Relaxed surfaces of AlAs (F-43m)

Miller indices refer to the conventional cell with roughly a = 5.7 Å. A slab's termination, or an adsorbate's site, needn't be the most stable one. Unless it was free, the lattice is the bulk crystal's, which may come from another functional.

A (110) slab (4 Al and 4 As atoms), relaxed in RPBE:
8
Lattice="4.0814 0 0 0 5.772 0 0 0 20.0421" pbc="T T F"
As 2.041 1.456 6.722
Al 0 0.3 7.484
Al 2.041 2.722 8.875
As 0 4.181 9.057
As 2.041 1.295 10.985
Al 0 5.608 11.168
Al 2.041 3.186 12.559
As 0 4.342 13.32

A (110) slab with Cl added as an adsorbate (8 Al, 8 As and 1 Cl atoms, net moment 0.8 μB), relaxed in RPBE with the first 8 atoms held:
17
Lattice="4.0814 5.772 0 -4.0814 5.772 0 0 0 20.0421" pbc="T T F"
As -2.041 7.228 5.472
As 2.041 7.228 5.472
Al 0 0.3 6.234
Al 0 6.072 6.234
Al -2.041 8.494 7.625
Al 2.041 8.494 7.625
As 0 4.181 7.807
As 0 9.953 7.807
As -2.038 7.126 9.746
As 2.041 7.059 9.727
Al -0.025 5.612 9.904
Al 0.028 11.387 9.903
Al -2.038 3.167 11.332
Al -2.04 8.54 11.834
As 0.024 4.286 11.985
As -0.021 10.057 11.981
Cl -2.036 7.28 13.58

A (110) slab with Cl added as an adsorbate (8 Al, 8 As and 1 Cl atoms, net moment 1 μB), relaxed in RPBE with the first 8 atoms held:
17
Lattice="4.0814 5.772 0 -4.0814 5.772 0 0 0 20.0421" pbc="T T F"
As -2.041 7.228 5.472
As 2.041 7.228 5.472
Al 0 0.3 6.234
Al 0 6.072 6.234
Al -2.041 8.494 7.625
Al 2.041 8.494 7.625
As 0 4.181 7.807
As 0 9.953 7.807
As -2.108 7.087 9.734
As 2.11 7.081 9.74
Al -0.004 5.711 9.851
Al 0.003 11.275 9.935
Al -1.629 2.916 11.626
Al 1.609 2.887 11.652
As -0.009 9.532 11.83
As -0.001 4.692 12.058
Cl 0.064 1.491 12.953

A (110) slab (8 Al and 8 As atoms), relaxed in RPBE with the first 8 atoms held:
16
Lattice="4.0814 5.772 0 -4.0814 5.772 0 0 0 20.0421" pbc="T T F"
As -2.041 7.228 5.472
As 2.041 7.228 5.472
Al 0 0.3 6.234
Al 0 6.072 6.234
Al -2.041 8.494 7.625
Al 2.041 8.494 7.625
As 0 4.181 7.807
As 0 9.953 7.807
As -2.04 7.064 9.735
As 2.041 7.065 9.735
Al 0.001 5.604 9.919
Al 0 11.376 9.919
Al -2.04 3.184 11.307
Al 2.041 3.182 11.309
As 0 4.34 12.073
As 0 10.111 12.072
